Relaxed structures from a DFT study of a free-standing (010) film of 6 cation layers cut from monoclinic (P21/c) HfO2; with 2 × (O replaced by 2 F) on each face per 26 Å² cell

They can include metastable forms, forms that only their symmetry keeps from distorting, and reference structures, such as a clean host or a free molecule. Many lattices were held, and may come from another functional. Learned potentials proposed many of the starting structures, and made any amorphous part.

A film (8 F, 12 Hf and 20 O atoms), relaxed in r2SCAN+rVV10:
40
Lattice="5.0868 0 0 0.8486 5.1799 0 0 0 30.3" pbc="T T F"
F 0.564 0.811 7.013
F 3.254 2.506 7.51
F 3.829 5.137 7.571
F 0.932 3.403 7.876
Hf 1.686 1.473 8.379
Hf 4.269 3.673 8.926
O 5.071 1.788 9.522
O 2.292 0.114 9.914
O 2.746 2.709 10.023
O 5.451 4.368 10.418
Hf 3.884 1.1 11.034
Hf 2.1 4.117 11.486
O 0.523 0.845 12.101
O 3.245 2.502 12.518
O 3.669 5.092 12.593
O 0.953 3.437 13.022
Hf 1.679 1.523 13.637
Hf 4.299 3.68 14.069
O 5.024 1.767 14.684
O 2.31 0.11 15.101
O 2.734 2.7 15.196
O 5.448 4.357 15.613
Hf 3.875 1.09 16.229
Hf 2.103 4.113 16.66
O 0.529 0.848 17.275
O 3.245 2.503 17.704
O 3.669 5.093 17.779
O 0.948 3.436 18.196
Hf 1.677 1.528 18.811
Hf 4.309 3.691 19.263
O 5.027 1.779 19.879
O 2.323 0.121 20.274
O 2.717 2.705 20.383
O 5.496 4.38 20.776
Hf 3.846 1.085 21.372
Hf 2.111 4.065 21.918
F 0.51 0.817 22.42
F 3.404 2.549 22.726
F 3.68 5.097 22.787
F 0.99 3.409 23.287
